Relaxed structures from a DFT study of C on O's site in ZnO (P63mc)

They can include metastable forms, forms that only their symmetry keeps from distorting, and reference structures, such as a clean host or a free molecule. Many lattices were held, and may come from another functional. Learned potentials proposed many of the starting structures, and made any amorphous part.

A supercell with the defect (1 C, 69 O and 70 Zn atoms, charge +1, net moment 3 μB), relaxed in HSE06:
140
Lattice="0 11.2078 -5.2115 8.0885 -8.4059 -5.2115 -8.0885 -8.4059 -5.2115" pbc="T T T"
O 0.003 -9.34 -13.651
O 0 -3.735 -13.647
Zn 0.005 -7.472 -13.024
Zn -1.615 -4.673 -13.023
Zn 1.618 -4.673 -13.024
Zn -3.216 -1.893 -13.031
Zn 0.004 -1.867 -13.018
Zn 3.231 -1.867 -13.018
O 0.003 -13.08 -11.053
O -3.239 -1.864 -11.057
O -1.623 0.936 -11.055
O 4.859 0.936 -11.054
O -1.615 -10.276 -11.048
O 1.618 -10.28 -11.048
O -3.238 -7.473 -11.048
O 0.001 -7.473 -11.049
O 3.235 -7.473 -11.049
O -1.62 -4.671 -11.048
O 1.618 -4.673 -11.049
O -0.001 -1.867 -11.039
O 3.236 -1.867 -11.039
O -4.849 0.93 -11.046
O 1.618 0.933 -11.043
Zn -0.014 -14.935 -10.403
Zn -1.613 -12.143 -10.423
Zn 1.618 -12.143 -10.416
Zn 0.005 -9.339 -10.425
Zn -1.614 -6.538 -10.425
Zn 1.618 -6.539 -10.421
Zn -3.233 -3.733 -10.427
Zn 0 -3.741 -10.427
Zn 3.235 -3.741 -10.427
Zn -4.855 -0.951 -10.407
Zn -1.621 -0.932 -10.427
Zn 1.618 -0.934 -10.416
Zn 4.857 -0.932 -10.427
Zn -6.471 1.869 -10.422
Zn -3.223 1.876 -10.406
Zn -0.002 1.871 -10.43
Zn 3.237 1.871 -10.43
Zn 6.459 1.876 -10.406
O -6.471 1.869 -8.454
O -1.622 4.662 -8.451
O 4.857 4.661 -8.452
O -1.616 -12.142 -8.443
O 1.618 -12.142 -8.438
O -3.225 -9.34 -8.45
O 0.006 -9.336 -8.446
O 3.229 -9.336 -8.446
O -4.848 -6.526 -8.45
O -1.622 -6.541 -8.446
O 1.617 -6.536 -8.444
O 4.857 -6.541 -8.446
O -6.471 -3.737 -8.448
O -3.231 -3.73 -8.449
O -0.002 -3.743 -8.445
O 3.237 -3.743 -8.445
O 6.466 -3.73 -8.449
O -4.856 -0.934 -8.44
O -1.625 -0.929 -8.447
O 1.618 -0.933 -8.422
O 4.86 -0.929 -8.447
O -3.239 1.866 -8.439
O -0.006 1.872 -8.448
O 3.242 1.872 -8.448
O 6.475 1.866 -8.439
O -4.854 4.671 -8.435
O 1.618 4.672 -8.449
Zn -0.018 -1.878 -7.853
Zn 3.253 -1.878 -7.852
Zn 1.618 0.954 -7.853
Zn -4.713 -10.357 -7.766
Zn -1.588 -10.278 -7.818
Zn 1.618 -10.274 -7.813
Zn 4.823 -10.278 -7.818
Zn -3.228 -7.468 -7.813
Zn 0.002 -7.468 -7.821
Zn 3.233 -7.469 -7.821
Zn -1.62 -4.674 -7.821
Zn 1.618 -4.673 -7.821
Zn 4.855 -4.674 -7.822
Zn -4.843 -4.64 -7.815
Zn -6.471 -1.869 -7.811
Zn -3.237 -1.864 -7.815
Zn 6.473 -1.864 -7.815
Zn -4.858 0.934 -7.813
Zn -1.62 0.936 -7.817
Zn 4.856 0.937 -7.817
Zn -3.238 3.732 -7.811
Zn -0.001 3.739 -7.824
Zn 3.236 3.739 -7.824
Zn -1.638 6.513 -7.82
Zn 1.618 6.527 -7.817
O -0.009 -1.874 -5.851
O 3.246 -1.874 -5.851
O 1.618 0.945 -5.851
O -6.471 -7.466 -5.832
O -3.242 -7.475 -5.841
O -0.002 -7.471 -5.842
O 3.237 -7.471 -5.842
O 6.478 -7.475 -5.841
O -4.856 -4.674 -5.841
O -1.624 -4.672 -5.84
O 1.618 -4.668 -5.838
O 4.859 -4.672 -5.841
O -3.238 -1.871 -5.837
O -1.615 0.933 -5.836
O -3.233 3.735 -5.837
O 0 3.741 -5.843
O 3.235 3.741 -5.843
O -1.614 6.542 -5.845
O 1.618 6.542 -5.843
O -0.004 9.337 -5.835
Zn 1.618 -0.932 -5.41
Zn -4.84 -6.529 -5.191
Zn -1.618 -6.541 -5.219
Zn 1.618 -6.542 -5.219
Zn 4.853 -6.541 -5.219
Zn -3.24 -3.737 -5.211
Zn -0.005 -3.749 -5.227
Zn 3.24 -3.749 -5.228
Zn -4.858 -0.933 -5.214
Zn -1.63 -0.931 -5.223
Zn 4.866 -0.931 -5.224
Zn -3.239 1.868 -5.214
Zn -0.009 1.88 -5.225
Zn 3.246 1.88 -5.225
Zn -1.62 4.672 -5.215
Zn 1.618 4.671 -5.216
Zn 0.002 7.455 -5.195
O -3.237 -3.736 -3.231
O -0.006 -3.747 -3.24
O 3.241 -3.747 -3.24
O -1.628 -0.934 -3.237
C 1.618 -0.933 -3.238
O -0.005 1.879 -3.238
Zn -0.138 -1.95 -2.555
Zn -1.625 0.938 -2.602
Zn 1.618 1.097 -2.552
Zn -0.011 3.765 -2.604
